Relaxed structures from a DFT study of these cases:
- a 2-atom Ag cluster on bare β-Si3N4(0001)
- a single Ag adatom on bare β-Si3N4(0001)
- a 3-atom Ag cluster on bare β-Si3N4(0001)
- a 4-atom Ag cluster on bare β-Si3N4(0001)
- a 5-atom Ag cluster on bare β-Si3N4(0001)
- a 6-atom Ag cluster on bare β-Si3N4(0001)

They can include metastable forms and reference structures, such as a clean host or a free molecule. Learned potentials proposed many of the starting structures, and made any amorphous part.

A slab (Ag5H18N60Si45, net moment 1 μB), relaxed in r2SCAN+rVV10 with the first 60 atoms held:
128
Lattice="13.1581 0 0 -6.5791 11.3953 0 0 0 25.8" pbc="T T F"
H 10.907 0.976 2
H 6.859 1.36 2
H 1.971 1.461 2
H 4.328 4.775 2
H 0.28 5.159 2
H 8.55 5.26 2
H -2.251 8.573 2
H 6.859 8.957 2
H 1.971 9.058 2
H 4.547 1.866 2.36
H -0.658 2.726 2.36
H 9.269 3.005 2.36
H -2.032 5.664 2.36
H 5.922 6.525 2.36
H 2.69 6.803 2.36
H 4.547 9.463 2.36
H -0.657 10.323 2.36
H -3.889 10.601 2.36
N 8.772 0 3.197
Si 10.487 0.212 3.197
Si 7.731 1.379 3.197
Si 1.52 2.207 3.197
N -0.204 2.392 3.197
N 4.609 2.426 3.197
N 8.752 2.779 3.197
N 2.193 3.798 3.197
Si 3.908 4.011 3.197
Si 1.152 5.177 3.197
Si 8.099 6.006 3.197
N -1.97 6.225 3.197
N 6.376 6.19 3.197
N 2.173 6.577 3.197
N -4.386 7.597 3.197
Si -2.672 7.809 3.197
Si 7.731 8.975 3.197
Si 1.52 9.804 3.197
N -0.204 9.989 3.197
N 4.609 10.023 3.197
N -4.406 10.375 3.197
N 4.386 0 4.649
N 10.985 1.02 4.649
N 1.97 1.372 4.649
N 6.782 1.406 4.649
Si 5.059 1.591 4.649
Si -1.152 2.42 4.649
Si 9.251 3.586 4.649
N -2.193 3.798 4.649
N 4.406 4.818 4.649
N 0.203 5.205 4.649
N 8.549 5.171 4.649
Si -1.52 5.39 4.649
Si 5.427 6.218 4.649
Si 2.672 7.384 4.649
N 4.386 7.597 4.649
N -2.173 8.617 4.649
N 1.97 8.969 4.649
N 6.782 9.003 4.649
Si 5.059 9.188 4.649
Si -1.152 10.017 4.649
Si -3.908 11.183 4.649
Si 10.497 0.172 6.067
Si 7.745 1.361 6.055
Si 1.492 2.216 6.074
N -0.235 2.351 6.115
N 4.649 2.433 6.111
N 8.73 2.784 6.087
N 2.174 3.807 6.131
Si 3.897 3.999 6.062
Si 1.14 5.222 6.134
Si 8.082 6.034 6.051
N -1.952 6.204 6.104
N 6.358 6.162 6.103
N 2.178 6.607 6.108
N -4.366 7.613 6.127
Si -2.627 7.801 6.136
Si 7.76 9.005 6.071
Si 1.488 9.777 6.114
N -0.231 9.981 6.11
N 4.666 10.014 6.117
N -4.415 10.428 6.12
N 2.196 11.375 6.124
N 10.881 1.018 7.542
N 6.828 1.352 7.53
Si 9.222 3.6 7.536
N 4.301 4.857 7.519
N 8.588 5.211 7.478
N 6.84 8.913 7.542
N 4.378 0.033 7.604
N 2.021 1.466 7.56
Si 5.088 1.599 7.617
Si -1.175 2.368 7.623
N 10.937 3.749 7.583
N 0.197 5.196 7.598
Si -1.533 5.349 7.581
Si 5.427 6.197 7.61
Si 2.719 7.389 7.602
N 4.438 7.598 7.595
N -2.155 8.587 7.619
N 2.018 8.996 7.562
Si 5.121 9.175 7.631
Si -1.156 10.036 7.627
Si -3.918 11.23 7.641
Si 7.973 1.343 8.779
Si 1.296 2.377 8.803
Si 3.762 3.828 8.757
Si 8.044 6.153 8.806
Si -5.187 9.075 8.797
Si 3.926 11.343 8.803
N -0.291 2.327 9.048
N 4.726 2.525 9.012
N 8.671 2.835 9.017
N -2.218 6.096 8.961
N 6.412 6.056 9.005
N 2.294 6.511 8.974
Si 1.461 9.757 9.044
N -0.137 10.223 8.968
N -4.414 10.457 9.044
N 4.729 9.984 9.052
Si 1.103 5.321 9.153
Si -2.578 7.762 9.156
N 2.146 3.784 9.276
N -4.401 7.636 9.277
N 2.28 11.383 9.293
Ag 6.561 3.828 9.443
Ag 9.921 4.515 10.058
Ag 1.558 7.858 10.538
Ag -1.08 8.925 10.624
Ag -0.58 6.164 10.666

A slab (Ag5H18N60Si45, net moment 1 μB), relaxed in r2SCAN+rVV10 with the first 60 atoms held:
128
Lattice="13.1581 0 0 -6.5791 11.3953 0 0 0 25.8" pbc="T T F"
H 10.907 0.976 2
H 6.859 1.36 2
H 1.971 1.461 2
H 4.328 4.775 2
H 0.28 5.159 2
H 8.55 5.26 2
H -2.251 8.573 2
H 6.859 8.957 2
H 1.971 9.058 2
H 4.547 1.866 2.36
H -0.658 2.726 2.36
H 9.269 3.005 2.36
H -2.032 5.664 2.36
H 5.922 6.525 2.36
H 2.69 6.803 2.36
H 4.547 9.463 2.36
H -0.657 10.323 2.36
H -3.889 10.601 2.36
N 8.772 0 3.197
Si 10.487 0.212 3.197
Si 7.731 1.379 3.197
Si 1.52 2.207 3.197
N -0.204 2.392 3.197
N 4.609 2.426 3.197
N 8.752 2.779 3.197
N 2.193 3.798 3.197
Si 3.908 4.011 3.197
Si 1.152 5.177 3.197
Si 8.099 6.006 3.197
N -1.97 6.225 3.197
N 6.376 6.19 3.197
N 2.173 6.577 3.197
N -4.386 7.597 3.197
Si -2.672 7.809 3.197
Si 7.731 8.975 3.197
Si 1.52 9.804 3.197
N -0.204 9.989 3.197
N 4.609 10.023 3.197
N -4.406 10.375 3.197
N 4.386 0 4.649
N 10.985 1.02 4.649
N 1.97 1.372 4.649
N 6.782 1.406 4.649
Si 5.059 1.591 4.649
Si -1.152 2.42 4.649
Si 9.251 3.586 4.649
N -2.193 3.798 4.649
N 4.406 4.818 4.649
N 0.203 5.205 4.649
N 8.549 5.171 4.649
Si -1.52 5.39 4.649
Si 5.427 6.218 4.649
Si 2.672 7.384 4.649
N 4.386 7.597 4.649
N -2.173 8.617 4.649
N 1.97 8.969 4.649
N 6.782 9.003 4.649
Si 5.059 9.188 4.649
Si -1.152 10.017 4.649
Si -3.908 11.183 4.649
N 8.761 0.003 6.126
Si 10.491 0.197 6.071
Si 7.73 1.413 6.116
Si 1.497 2.211 6.073
N -0.227 2.36 6.111
N 4.627 2.411 6.104
N 8.746 2.81 6.114
N 2.194 3.804 6.13
Si 3.926 3.995 6.103
Si 1.167 5.202 6.073
Si 8.074 6 6.098
N -1.929 6.21 6.116
N 6.356 6.183 6.096
N 2.16 6.617 6.111
N -4.384 7.596 6.123
Si -2.662 7.772 6.066
Si 7.747 8.999 6.071
Si 1.494 9.814 6.06
N -0.232 9.95 6.116
N 4.651 10.028 6.106
N -4.415 10.416 6.114
N 10.892 1.048 7.539
N 2.035 1.438 7.543
N 0.239 5.15 7.548
N -2.25 8.601 7.544
N 6.814 8.944 7.538
N 2.006 9.028 7.524
N 6.79 1.373 7.575
Si 5.058 1.566 7.585
Si -1.16 2.404 7.635
Si 9.259 3.598 7.614
N -2.185 3.795 7.598
N 4.373 4.84 7.553
N 8.571 5.21 7.557
Si -1.493 5.373 7.638
Si 5.401 6.256 7.572
Si 2.67 7.412 7.621
N 4.372 7.631 7.564
Si 5.083 9.204 7.629
Si -1.182 9.966 7.607
Si -3.922 11.2 7.641
N -2.189 11.364 7.619
Si 1.364 2.402 8.773
Si 1.376 5.28 8.799
Si -2.719 7.547 8.791
Si -5.19 9.026 8.778
Si 1.386 9.962 8.771
Si 3.835 11.387 8.771
N -0.219 2.379 9.027
N 4.473 2.393 8.95
N 8.754 2.781 9.02
Si 3.954 3.973 9.007
Si 7.992 6.009 8.988
N 6.369 6.355 8.952
N 2.193 6.642 9.041
N -0.221 9.865 9.028
N 4.625 10.014 9.029
N -4.389 10.395 9.043
Si 7.683 1.486 9.095
N -1.927 6.179 9.053
N 8.759 0.002 9.247
N 2.187 3.838 9.267
N -4.37 7.587 9.265
Ag 5.933 0.115 10.411
Ag 5.856 2.679 10.625
Ag 8.192 4.149 10.608
Ag 5.394 5.315 10.588
Ag 6.54 4.126 12.772

A slab (Ag5H18N60Si45, net moment 1 μB), relaxed in PBEsol with the first 60 atoms held:
128
Lattice="13.1581 0 0 -6.5791 11.3953 0 0 0 25.8" pbc="T T F"
H 10.907 0.976 2
H 6.859 1.36 2
H 1.971 1.461 2
H 4.328 4.775 2
H 0.28 5.159 2
H 8.55 5.26 2
H -2.251 8.573 2
H 6.859 8.957 2
H 1.971 9.058 2
H 4.547 1.866 2.36
H -0.658 2.726 2.36
H 9.269 3.005 2.36
H -2.032 5.664 2.36
H 5.922 6.525 2.36
H 2.69 6.803 2.36
H 4.547 9.463 2.36
H -0.657 10.323 2.36
H -3.889 10.601 2.36
N 8.772 0 3.197
Si 10.487 0.212 3.197
Si 7.731 1.379 3.197
Si 1.52 2.207 3.197
N -0.204 2.392 3.197
N 4.609 2.426 3.197
N 8.752 2.779 3.197
N 2.193 3.798 3.197
Si 3.908 4.011 3.197
Si 1.152 5.177 3.197
Si 8.099 6.006 3.197
N -1.97 6.225 3.197
N 6.376 6.19 3.197
N 2.173 6.577 3.197
N -4.386 7.597 3.197
Si -2.672 7.809 3.197
Si 7.731 8.975 3.197
Si 1.52 9.804 3.197
N -0.204 9.989 3.197
N 4.609 10.023 3.197
N -4.406 10.375 3.197
N 4.386 0 4.649
N 10.985 1.02 4.649
N 1.97 1.372 4.649
N 6.782 1.406 4.649
Si 5.059 1.591 4.649
Si -1.152 2.42 4.649
Si 9.251 3.586 4.649
N -2.193 3.798 4.649
N 4.406 4.818 4.649
N 0.203 5.205 4.649
N 8.549 5.171 4.649
Si -1.52 5.39 4.649
Si 5.427 6.218 4.649
Si 2.672 7.384 4.649
N 4.386 7.597 4.649
N -2.173 8.617 4.649
N 1.97 8.969 4.649
N 6.782 9.003 4.649
Si 5.059 9.188 4.649
Si -1.152 10.017 4.649
Si -3.908 11.183 4.649
Si 10.497 0.176 6.075
Si 7.743 1.353 6.061
Si 1.496 2.213 6.083
N -0.234 2.347 6.122
N 4.646 2.436 6.115
N 8.73 2.776 6.087
N 2.17 3.808 6.145
Si 3.893 4.005 6.069
Si 1.132 5.222 6.143
Si 8.087 6.037 6.057
N -1.951 6.204 6.115
N 6.362 6.166 6.106
N 2.175 6.607 6.115
N -4.36 7.617 6.138
Si -2.623 7.807 6.146
Si 7.758 9.002 6.077
Si 1.493 9.77 6.124
N -0.23 9.979 6.119
N 4.668 10.015 6.124
N -4.416 10.429 6.126
N 2.197 11.37 6.138
N 6.82 1.345 7.533
Si 9.214 3.587 7.541
N 4.295 4.876 7.521
N 8.597 5.206 7.474
N 4.379 0.035 7.617
N 10.875 1.026 7.554
N 2.036 1.466 7.571
Si 5.081 1.609 7.625
Si -1.165 2.368 7.635
N 10.934 3.741 7.597
N 0.191 5.194 7.616
Si -1.545 5.345 7.596
Si 5.444 6.2 7.621
Si 2.725 7.38 7.614
N 4.444 7.599 7.608
N -2.145 8.585 7.641
N 6.836 8.902 7.551
N 2.022 8.99 7.578
Si 5.116 9.183 7.642
Si -1.146 10.044 7.642
Si -3.918 11.219 7.653
Si 7.949 1.325 8.805
Si 1.304 2.381 8.815
Si 3.767 3.847 8.773
Si 8.068 6.118 8.843
Si -5.183 9.062 8.806
Si 3.924 11.345 8.818
N 4.745 2.54 9.032
N 8.642 2.838 9.039
N 6.418 6.036 9.027
N -2.24 6.079 9.002
N 2.312 6.495 8.999
N -0.126 10.258 8.995
N -0.29 2.327 9.074
Si 1.479 9.743 9.08
N 4.733 9.98 9.079
N -4.405 10.45 9.068
Si 1.095 5.316 9.177
Si -2.581 7.773 9.188
N 2.149 3.788 9.316
N -4.399 7.629 9.313
N 2.284 11.381 9.338
Ag 6.554 3.836 9.431
Ag 9.817 4.532 10.015
Ag 1.532 7.821 10.525
Ag -0.61 6.187 10.634
Ag -1.025 8.936 10.586

A slab (Ag5H18N60Si45, net moment 1 μB), relaxed in rev-vdW-DF2 with the first 60 atoms held:
128
Lattice="13.1581 0 0 -6.5791 11.3953 0 0 0 25.8" pbc="T T F"
H 10.907 0.976 2
H 6.859 1.36 2
H 1.971 1.461 2
H 4.328 4.775 2
H 0.28 5.159 2
H 8.55 5.26 2
H -2.251 8.573 2
H 6.859 8.957 2
H 1.971 9.058 2
H 4.547 1.866 2.36
H -0.658 2.726 2.36
H 9.269 3.005 2.36
H -2.032 5.664 2.36
H 5.922 6.525 2.36
H 2.69 6.803 2.36
H 4.547 9.463 2.36
H -0.657 10.323 2.36
H -3.889 10.601 2.36
N 8.772 0 3.197
Si 10.487 0.212 3.197
Si 7.731 1.379 3.197
Si 1.52 2.207 3.197
N -0.204 2.392 3.197
N 4.609 2.426 3.197
N 8.752 2.779 3.197
N 2.193 3.798 3.197
Si 3.908 4.011 3.197
Si 1.152 5.177 3.197
Si 8.099 6.006 3.197
N -1.97 6.225 3.197
N 6.376 6.19 3.197
N 2.173 6.577 3.197
N -4.386 7.597 3.197
Si -2.672 7.809 3.197
Si 7.731 8.975 3.197
Si 1.52 9.804 3.197
N -0.204 9.989 3.197
N 4.609 10.023 3.197
N -4.406 10.375 3.197
N 4.386 0 4.649
N 10.985 1.02 4.649
N 1.97 1.372 4.649
N 6.782 1.406 4.649
Si 5.059 1.591 4.649
Si -1.152 2.42 4.649
Si 9.251 3.586 4.649
N -2.193 3.798 4.649
N 4.406 4.818 4.649
N 0.203 5.205 4.649
N 8.549 5.171 4.649
Si -1.52 5.39 4.649
Si 5.427 6.218 4.649
Si 2.672 7.384 4.649
N 4.386 7.597 4.649
N -2.173 8.617 4.649
N 1.97 8.969 4.649
N 6.782 9.003 4.649
Si 5.059 9.188 4.649
Si -1.152 10.017 4.649
Si -3.908 11.183 4.649
Si 10.498 0.176 6.082
Si 7.742 1.359 6.068
Si 1.494 2.213 6.088
N -0.236 2.35 6.128
N 4.649 2.434 6.122
N 8.73 2.783 6.096
N 2.171 3.809 6.146
Si 3.896 4.004 6.076
Si 1.131 5.223 6.149
Si 8.086 6.032 6.066
N -1.949 6.204 6.118
N 6.359 6.163 6.114
N 2.176 6.609 6.121
N -4.361 7.614 6.142
Si 7.757 9.003 6.084
Si 1.492 9.769 6.129
N -0.231 9.979 6.123
N 4.668 10.013 6.13
N -4.415 10.43 6.132
N 2.196 11.372 6.139
Si -2.621 7.807 6.152
N 6.824 1.351 7.548
N 4.298 4.864 7.538
N 8.592 5.21 7.498
N 4.378 0.033 7.623
N 10.88 1.02 7.564
N 2.025 1.465 7.58
Si 5.083 1.605 7.636
Si -1.17 2.369 7.644
Si 9.214 3.592 7.558
N 10.934 3.748 7.606
N 0.194 5.198 7.627
Si -1.542 5.354 7.608
Si 5.438 6.197 7.633
Si 2.718 7.381 7.627
N 4.439 7.598 7.617
N -2.145 8.586 7.649
N 6.839 8.909 7.563
N 2.016 8.991 7.59
Si 5.118 9.181 7.652
Si -1.145 10.041 7.652
Si -3.92 11.224 7.662
Si 7.945 1.33 8.832
Si 1.301 2.36 8.848
Si 3.767 3.845 8.803
Si -5.2 9.077 8.841
Si 8.061 6.132 8.86
Si 3.941 11.356 8.851
N -2.221 6.094 9.012
N 6.412 6.053 9.048
N 2.305 6.501 9.018
N -0.13 10.249 9.01
N -0.297 2.325 9.09
N 4.724 2.52 9.052
N 8.657 2.834 9.055
Si 1.473 9.748 9.092
N 4.734 9.977 9.095
N -4.408 10.461 9.086
Si 1.091 5.314 9.195
Si -2.575 7.775 9.201
N 2.143 3.78 9.327
N -4.401 7.639 9.327
N 2.288 11.382 9.348
Ag 6.541 3.83 9.51
Ag 9.881 4.52 10.1
Ag 1.59 7.855 10.605
Ag -1.073 8.938 10.688
Ag -0.567 6.146 10.754

A slab (Ag5H18N60Si45, net moment 1 μB), relaxed in PBEsol with the first 60 atoms held:
128
Lattice="13.1581 0 0 -6.5791 11.3953 0 0 0 25.8" pbc="T T F"
H 10.907 0.976 2
H 6.859 1.36 2
H 1.971 1.461 2
H 4.328 4.775 2
H 0.28 5.159 2
H 8.55 5.26 2
H -2.251 8.573 2
H 6.859 8.957 2
H 1.971 9.058 2
H 4.547 1.866 2.36
H -0.658 2.726 2.36
H 9.269 3.005 2.36
H -2.032 5.664 2.36
H 5.922 6.525 2.36
H 2.69 6.803 2.36
H 4.547 9.463 2.36
H -0.657 10.323 2.36
H -3.889 10.601 2.36
N 8.772 0 3.197
Si 10.487 0.212 3.197
Si 7.731 1.379 3.197
Si 1.52 2.207 3.197
N -0.204 2.392 3.197
N 4.609 2.426 3.197
N 8.752 2.779 3.197
N 2.193 3.798 3.197
Si 3.908 4.011 3.197
Si 1.152 5.177 3.197
Si 8.099 6.006 3.197
N -1.97 6.225 3.197
N 6.376 6.19 3.197
N 2.173 6.577 3.197
N -4.386 7.597 3.197
Si -2.672 7.809 3.197
Si 7.731 8.975 3.197
Si 1.52 9.804 3.197
N -0.204 9.989 3.197
N 4.609 10.023 3.197
N -4.406 10.375 3.197
N 4.386 0 4.649
N 10.985 1.02 4.649
N 1.97 1.372 4.649
N 6.782 1.406 4.649
Si 5.059 1.591 4.649
Si -1.152 2.42 4.649
Si 9.251 3.586 4.649
N -2.193 3.798 4.649
N 4.406 4.818 4.649
N 0.203 5.205 4.649
N 8.549 5.171 4.649
Si -1.52 5.39 4.649
Si 5.427 6.218 4.649
Si 2.672 7.384 4.649
N 4.386 7.597 4.649
N -2.173 8.617 4.649
N 1.97 8.969 4.649
N 6.782 9.003 4.649
Si 5.059 9.188 4.649
Si -1.152 10.017 4.649
Si -3.908 11.183 4.649
N 8.76 0.004 6.139
Si 10.491 0.204 6.079
Si 7.724 1.411 6.124
Si 1.502 2.208 6.081
N -0.225 2.36 6.115
N 4.627 2.412 6.111
N 8.744 2.81 6.121
N 2.195 3.804 6.145
Si 3.928 4.001 6.113
Si 1.163 5.199 6.082
Si 8.079 5.997 6.106
N -1.929 6.21 6.122
N 6.358 6.184 6.101
N 2.157 6.617 6.116
N -4.383 7.596 6.138
Si -2.661 7.776 6.075
Si 7.743 8.997 6.078
Si 1.498 9.812 6.067
N -0.231 9.948 6.123
N 4.651 10.032 6.111
N -4.417 10.415 6.119
N 10.892 1.061 7.548
N 6.804 8.938 7.545
N 2.011 9.025 7.532
N 2.048 1.434 7.551
N 6.784 1.369 7.587
Si 5.049 1.567 7.599
Si -1.146 2.411 7.646
Si 9.258 3.589 7.626
N -2.184 3.795 7.61
N 4.376 4.849 7.564
N 0.234 5.146 7.558
N 8.575 5.206 7.569
Si -1.501 5.378 7.65
Si 5.407 6.265 7.579
Si 2.667 7.402 7.631
N 4.37 7.634 7.569
N -2.249 8.605 7.555
Si 5.073 9.212 7.637
Si -1.173 9.968 7.619
N -2.19 11.361 7.632
Si -3.924 11.186 7.653
Si 1.38 2.41 8.783
Si 1.378 5.276 8.813
Si -2.723 7.547 8.806
Si -5.194 9.012 8.79
Si 1.397 9.967 8.783
Si 3.83 11.394 8.78
N -0.211 2.387 9.049
N 4.466 2.396 8.975
N 8.747 2.785 9.05
Si 3.968 3.998 9.038
Si 8.001 5.994 9.013
N 6.372 6.376 8.975
Si 7.662 1.484 9.119
N -1.929 6.172 9.081
N 2.198 6.644 9.067
N -0.219 9.854 9.056
N 4.615 10.011 9.052
N -4.388 10.385 9.065
N 8.758 0.014 9.278
N 2.198 3.842 9.305
N -4.372 7.578 9.304
Ag 5.964 0.093 10.402
Ag 5.822 2.642 10.636
Ag 8.146 4.123 10.605
Ag 5.479 5.278 10.574
Ag 6.529 4.073 12.777

A slab (Ag5H18N60Si45, net moment 1 μB), relaxed in rev-vdW-DF2 with the first 60 atoms held:
128
Lattice="13.1581 0 0 -6.5791 11.3953 0 0 0 25.8" pbc="T T F"
H 10.907 0.976 2
H 6.859 1.36 2
H 1.971 1.461 2
H 4.328 4.775 2
H 0.28 5.159 2
H 8.55 5.26 2
H -2.251 8.573 2
H 6.859 8.957 2
H 1.971 9.058 2
H 4.547 1.866 2.36
H -0.658 2.726 2.36
H 9.269 3.005 2.36
H -2.032 5.664 2.36
H 5.922 6.525 2.36
H 2.69 6.803 2.36
H 4.547 9.463 2.36
H -0.657 10.323 2.36
H -3.889 10.601 2.36
N 8.772 0 3.197
Si 10.487 0.212 3.197
Si 7.731 1.379 3.197
Si 1.52 2.207 3.197
N -0.204 2.392 3.197
N 4.609 2.426 3.197
N 8.752 2.779 3.197
N 2.193 3.798 3.197
Si 3.908 4.011 3.197
Si 1.152 5.177 3.197
Si 8.099 6.006 3.197
N -1.97 6.225 3.197
N 6.376 6.19 3.197
N 2.173 6.577 3.197
N -4.386 7.597 3.197
Si -2.672 7.809 3.197
Si 7.731 8.975 3.197
Si 1.52 9.804 3.197
N -0.204 9.989 3.197
N 4.609 10.023 3.197
N -4.406 10.375 3.197
N 4.386 0 4.649
N 10.985 1.02 4.649
N 1.97 1.372 4.649
N 6.782 1.406 4.649
Si 5.059 1.591 4.649
Si -1.152 2.42 4.649
Si 9.251 3.586 4.649
N -2.193 3.798 4.649
N 4.406 4.818 4.649
N 0.203 5.205 4.649
N 8.549 5.171 4.649
Si -1.52 5.39 4.649
Si 5.427 6.218 4.649
Si 2.672 7.384 4.649
N 4.386 7.597 4.649
N -2.173 8.617 4.649
N 1.97 8.969 4.649
N 6.782 9.003 4.649
Si 5.059 9.188 4.649
Si -1.152 10.017 4.649
Si -3.908 11.183 4.649
N 8.76 0.004 6.14
Si 10.492 0.202 6.085
Si 7.723 1.412 6.131
Si 1.5 2.208 6.087
N -0.228 2.358 6.123
N 4.631 2.411 6.117
N 8.743 2.812 6.127
N 2.195 3.805 6.144
Si 3.929 4 6.117
Si 1.163 5.201 6.087
Si 8.078 5.995 6.111
N -1.928 6.209 6.127
N 6.355 6.181 6.107
N 2.16 6.618 6.122
N -4.384 7.595 6.138
Si -2.66 7.776 6.081
Si 7.743 8.998 6.085
Si 1.496 9.811 6.074
N -0.233 9.949 6.128
N 4.653 10.029 6.118
N -4.416 10.418 6.126
N 2.01 9.026 7.543
N 10.892 1.051 7.561
N 2.039 1.438 7.565
N 6.79 1.37 7.604
Si 5.054 1.573 7.613
Si 9.255 3.591 7.637
N -2.186 3.795 7.617
N 4.373 4.843 7.575
N 0.237 5.15 7.569
N 8.57 5.208 7.582
Si 5.409 6.256 7.593
Si 2.668 7.405 7.641
N 4.373 7.631 7.582
N -2.249 8.603 7.566
N 6.812 8.943 7.56
Si 5.08 9.209 7.649
Si -1.174 9.968 7.63
N -2.189 11.365 7.641
Si -1.153 2.404 7.657
Si -1.498 5.378 7.658
Si -3.924 11.194 7.663
Si 10.422 0.003 8.816
Si 1.372 2.393 8.819
Si 1.361 5.283 8.846
Si -2.71 7.559 8.839
Si -5.204 9.025 8.825
Si 1.399 9.947 8.816
N 4.473 2.398 8.996
Si 8 5.995 9.033
N 6.37 6.362 8.994
Si 7.669 1.483 9.14
N -0.224 2.383 9.069
N 8.755 2.782 9.065
Si 3.961 3.993 9.052
N -1.929 6.171 9.096
N 2.199 6.647 9.083
N -0.221 9.857 9.07
N 4.622 10.005 9.07
N -4.384 10.396 9.084
N 8.76 0.004 9.295
N 2.186 3.841 9.316
N -4.37 7.586 9.316
Ag 5.937 0.079 10.483
Ag 5.397 5.328 10.642
Ag 5.854 2.666 10.689
Ag 8.222 4.151 10.671
Ag 6.554 4.138 12.853

A slab (Ag6H18N60Si45), relaxed in r2SCAN+rVV10 with the first 60 atoms held:
129
Lattice="13.1581 0 0 -6.5791 11.3953 0 0 0 25.8" pbc="T T F"
H 10.907 0.976 2
H 6.859 1.36 2
H 1.971 1.461 2
H 4.328 4.775 2
H 0.28 5.159 2
H 8.55 5.26 2
H -2.251 8.573 2
H 6.859 8.957 2
H 1.971 9.058 2
H 4.547 1.866 2.36
H -0.658 2.726 2.36
H 9.269 3.005 2.36
H -2.032 5.664 2.36
H 5.922 6.525 2.36
H 2.69 6.803 2.36
H 4.547 9.463 2.36
H -0.657 10.323 2.36
H -3.889 10.601 2.36
N 8.772 0 3.197
Si 10.487 0.212 3.197
Si 7.731 1.379 3.197
Si 1.52 2.207 3.197
N -0.204 2.392 3.197
N 4.609 2.426 3.197
N 8.752 2.779 3.197
N 2.193 3.798 3.197
Si 3.908 4.011 3.197
Si 1.152 5.177 3.197
Si 8.099 6.006 3.197
N -1.97 6.225 3.197
N 6.376 6.19 3.197
N 2.173 6.577 3.197
N -4.386 7.597 3.197
Si -2.672 7.809 3.197
Si 7.731 8.975 3.197
Si 1.52 9.804 3.197
N -0.204 9.989 3.197
N 4.609 10.023 3.197
N -4.406 10.375 3.197
N 4.386 0 4.649
N 10.985 1.02 4.649
N 1.97 1.372 4.649
N 6.782 1.406 4.649
Si 5.059 1.591 4.649
Si -1.152 2.42 4.649
Si 9.251 3.586 4.649
N -2.193 3.798 4.649
N 4.406 4.818 4.649
N 0.203 5.205 4.649
N 8.549 5.171 4.649
Si -1.52 5.39 4.649
Si 5.427 6.218 4.649
Si 2.672 7.384 4.649
N 4.386 7.597 4.649
N -2.173 8.617 4.649
N 1.97 8.969 4.649
N 6.782 9.003 4.649
Si 5.059 9.188 4.649
Si -1.152 10.017 4.649
Si -3.908 11.183 4.649
Si 10.49 0.186 6.065
Si 7.734 1.408 6.107
Si 1.494 2.217 6.065
N -0.227 2.374 6.106
N 4.628 2.412 6.099
N 8.755 2.803 6.098
N 2.191 3.812 6.131
Si 3.931 3.993 6.107
Si 1.168 5.209 6.074
Si 8.071 5.994 6.107
N -1.925 6.213 6.121
N 6.354 6.181 6.099
N 2.161 6.622 6.121
N -4.373 7.592 6.131
Si -2.652 7.779 6.074
Si 7.752 8.993 6.065
Si 1.484 9.803 6.074
N -0.237 9.956 6.121
N 4.636 10.012 6.106
N -4.41 10.405 6.106
N 2.182 11.387 6.131
N 10.926 1.016 7.523
N 1.995 1.425 7.523
N 6.815 8.954 7.523
N 6.804 1.397 7.57
Si 5.057 1.575 7.591
Si -1.166 2.39 7.624
Si 9.266 3.592 7.591
N -2.171 3.797 7.571
N 4.386 4.805 7.57
N 0.244 5.205 7.567
N 8.547 5.194 7.57
Si -1.496 5.368 7.627
Si 5.414 6.228 7.591
Si 2.679 7.416 7.627
N 4.376 7.617 7.571
N -2.193 8.582 7.567
N 1.949 9.004 7.567
Si 5.092 9.191 7.624
Si -1.183 10.007 7.627
Si -3.927 11.21 7.624
N -2.205 11.377 7.571
Si 1.332 2.364 8.765
Si 1.401 5.239 8.801
Si -2.743 7.562 8.801
Si -5.198 9.059 8.766
Si 1.341 9.99 8.801
Si 3.865 11.367 8.765
Si 7.799 1.479 9.018
N 4.481 2.331 8.975
N -0.252 2.374 9.035
N 8.899 2.716 8.975
Si 3.96 3.902 9.019
Si 7.978 6.015 9.019
N 6.357 6.348 8.975
N 4.649 9.99 9.035
N -4.397 10.426 9.035
N -2.016 6.132 9.073
N 2.276 6.583 9.073
N -0.261 10.076 9.073
N 2.167 3.784 9.234
N -4.385 7.626 9.233
N 2.218 11.38 9.234
Ag 5.874 0.745 10.404
Ag 9.578 4.716 10.404
Ag 4.285 5.936 10.404
Ag 7.676 2.698 11.212
Ag 5.078 3.4 11.212
Ag 6.985 5.299 11.213
